Relaxed surfaces of In2SnCdAs4 (I-4)

Miller indices refer to the conventional cell with roughly a = 6.1 Å, c = 12.2 Å. A slab's termination, or an adsorbate's site, needn't be the most stable one. Unless it was free, the lattice is the bulk crystal's, which may come from another functional.

A (102) slab (20 As, 5 Cd, 10 In and 5 Sn atoms), relaxed in r2SCAN+rVV10 with the first 8 atoms held:
40
Lattice="6.0745 0 0 0 17.1899 0 0 0 23.0038" pbc="T T F"
Cd 0 0.004 11.501
As 1.505 2.156 11.487
Sn 0 4.302 11.501
As 1.507 6.447 11.516
In 0 8.599 11.501
As 1.532 10.734 11.504
In 0 12.897 11.501
As 1.53 15.06 11.497
As 1.713 2.129 6.896
As 1.561 10.715 6.861
As 1.777 6.562 6.961
As 1.75 15.043 7.066
Cd 0.5 4.338 7.587
In 0.407 0.057 7.711
Sn 0.409 8.584 7.71
In 0.39 12.889 7.69
In 2.929 2.207 9.217
Cd 2.893 10.736 9.206
As 4.589 4.271 9.319
In 3.029 6.406 9.318
Sn 3.059 15.052 9.345
As 4.485 0.047 9.405
As 4.507 8.635 9.37
As 4.488 12.853 9.368
As 4.529 4.394 13.635
As 4.497 8.561 13.62
As 4.474 17.172 13.607
In 3.045 2.214 13.652
Sn 3.046 10.752 13.689
As 4.569 12.89 13.69
In 2.976 14.979 13.727
Cd 2.849 6.477 13.846
Sn 0.378 0.01 15.228
In 0.419 4.353 15.348
In 0.43 8.58 15.329
Cd 0.482 12.845 15.397
As 1.68 2.119 15.971
As 1.843 10.691 15.996
As 1.649 15.132 16.021
As 1.625 6.449 16.214

A (110) slab (12 As, 3 Cd, 6 In and 3 Sn atoms), relaxed in r2SCAN+rVV10 with the first 8 atoms held:
24
Lattice="7.4447 0 0 -2.4881 7.0166 0 0 0 25.1373" pbc="T T F"
In 0 0 11.486
As 2.497 0.887 11.488
Sn 2.478 3.508 11.486
As 4.955 4.366 11.485
Cd 3.722 0 13.634
In -1.244 3.508 13.634
As 1.231 4.391 13.616
As 6.196 0.881 13.652
As 5.079 4.358 6.797
As 2.585 0.753 6.962
In 2.834 3.307 7.669
Sn -2.209 6.771 7.655
Cd 6.091 3.623 9.212
In 3.709 0.01 9.306
As 6.179 0.958 9.316
As 1.187 4.39 9.36
Sn 7.442 0.006 15.835
As 2.461 0.904 15.761
As 4.948 4.396 15.757
In 2.425 3.559 15.903
In 1.559 6.712 17.45
Cd -0.846 3.306 17.475
As 6.355 0.754 18.053
As 1.44 4.268 18.216

A (211) slab (16 As, 4 Cd, 8 In and 4 Sn atoms), relaxed in r2SCAN+rVV10 with the first 12 atoms held:
32
Lattice="7.4447 0 0 0.0098 11.3677 0 0 0 24.6392" pbc="T T F"
As 4.985 5.675 10.485
In 2.488 6.496 10.821
As 3.718 1.628 11.135
Cd 1.244 2.437 11.484
As 2.487 8.95 11.823
Sn 0.01 9.745 12.147
As 1.241 4.861 12.493
In 6.21 5.685 12.809
As 0.019 0.804 13.136
In 4.966 1.625 13.472
As 6.206 8.124 13.786
Cd 3.732 8.933 14.135
As 3.489 2.405 7.278
As 2.806 0.031 7.631
In 1.596 4.076 8.078
As 1.698 6.631 8.262
In 0.431 0.086 8.706
As 7.281 2.552 9.186
Cd 6.786 7.064 9.18
Sn 4.804 3.226 9.474
As 6.26 9.66 9.767
In 3.728 10.611 10.065
As 4.842 4.132 14.421
Sn 2.361 5.001 14.875
As 3.79 11.336 15.169
In 1.356 0.975 15.506
In 0.501 8.536 15.733
As 2.733 7.3 16.044
Cd 6.508 3.614 16.282
As 1.544 3.336 16.725
Sn 5.566 0.801 16.908
As 0.191 10.633 17.25

A (001) slab (24 As, 6 Cd, 12 In and 6 Sn atoms), relaxed in r2SCAN+rVV10 with the first 28 atoms held:
48
Lattice="8.5907 0 0 0 8.5907 0 0 0 32.6217" pbc="T T F"
As 0.001 2.13 11.758
As 4.294 2.165 11.758
As 4.296 6.425 11.758
As 8.59 6.461 11.758
Cd 2.148 2.148 13.271
In 6.443 2.148 13.271
In 2.148 6.443 13.271
Cd 6.443 6.443 13.271
As 2.165 0.001 14.783
As 2.13 4.294 14.783
As 6.461 4.296 14.783
As 6.425 8.59 14.783
In 0 0 16.311
Sn 4.295 0 16.311
Sn 0 4.295 16.311
In 4.295 4.295 16.311
As 4.296 2.13 17.839
As 8.59 2.165 17.839
As 0.001 6.425 17.839
As 4.294 6.461 17.839
In 2.148 2.148 19.351
Cd 6.443 2.148 19.351
Cd 2.148 6.443 19.351
In 6.443 6.443 19.351
As 6.461 0.001 20.864
As 2.165 4.296 20.864
As 6.425 4.294 20.864
As 2.13 8.59 20.864
In 6.443 6.443 6.567
Cd 6.443 2.148 8.236
As 2.134 0.896 8.615
As 2.161 3.4 8.615
As 6.398 4.594 8.734
As 6.488 8.292 8.734
Sn 0.112 0.046 10.219
In 4.204 0.037 10.2
Sn 4.183 4.249 10.219
In 0.091 4.258 10.2
In 0.042 4.379 22.433
Sn 4.259 4.367 22.399
Sn 0.036 8.519 22.399
In 4.253 8.507 22.433
As 0.328 2.101 23.991
As 3.967 2.194 23.991
As 3.937 6.391 24.068
As 0.359 6.495 24.068
In 6.443 2.148 24.173
Cd 6.443 6.443 24.28

A (100) slab (16 As, 4 Cd, 8 In and 4 Sn atoms), relaxed in r2SCAN+rVV10:
32
Lattice="6.0745 0 0 0 12.1611 0 0 0 26.5558" pbc="T T F"
As 4.033 8.428 7.173
As 2.328 10.232 7.211
In 0.121 9.345 8.605
Sn 3.373 0.009 8.803
Cd 5.312 2.109 9
In 3.376 6.718 9.044
As 1.528 1.42 10.148
As 4.551 4.541 10.067
As 1.292 7.617 10.282
As 4.727 10.616 10.404
In 2.961 3.058 11.658
Cd 3.057 9.049 11.681
Sn 6.011 5.974 11.776
In 0.11 0.016 11.88
As 1.435 4.466 13.25
As 4.523 1.528 13.268
As 4.589 7.609 13.288
As 1.602 10.546 13.306
In 2.927 6.096 14.676
Sn 3.101 12.054 14.78
Cd 6.055 2.968 14.875
In 0.077 9.139 14.898
As 4.384 4.535 16.152
As 1.745 1.537 16.274
As 1.51 7.501 16.408
As 4.561 10.622 16.489
In 5.736 0.637 17.512
Cd 3.8 8.189 17.556
Sn 5.739 6.089 17.753
In 2.916 3.265 17.951
As 0.709 4.151 19.345
As 5.079 2.347 19.383

A (114) slab (20 As, 5 Cd, 10 In and 5 Sn atoms), relaxed in r2SCAN+rVV10 with the first 16 atoms held:
40
Lattice="8.5907 0 0 4.2954 10.5249 0 0 0 25.5706" pbc="T T F"
In 2.148 0.003 10.929
Cd 6.443 0.003 10.929
As 6.425 7.901 10.936
As 10.756 7.903 10.935
As 4.296 0.863 12.174
As 8.59 0.892 12.153
In 4.295 3.513 12.17
Sn 8.591 3.513 12.17
As 2.13 4.395 13.417
As 6.461 4.397 13.416
Cd 6.443 7.022 13.411
In 10.738 7.022 13.411
As 8.59 7.911 14.635
Sn 4.295 0.007 14.651
In 8.591 0.007 14.651
As 4.296 7.882 14.655
Sn 8.74 10.375 6.688
As 9.557 7.764 7.084
As 3.441 7.766 7.151
In 4.171 10.192 7.863
As 2.27 0.59 8.32
As 6.262 0.917 8.376
Cd 2.079 3.114 8.793
In 6.466 3.399 8.929
In 8.643 7.246 9.528
As 4.21 4.423 9.621
Sn 4.233 7.08 9.631
As 8.655 4.5 9.679
As 2.175 1.088 15.84
As 6.419 1.079 15.801
In 6.465 3.821 16.025
Cd 2.049 3.923 16.048
In 8.659 6.832 17.187
Sn 4.206 6.863 17.16
As 4.279 4.308 17.335
As 8.532 4.251 17.49
In 6.431 9.717 17.493
Cd 10.722 9.81 17.569
As 6.382 7.548 18.637
As 10.768 7.606 18.701
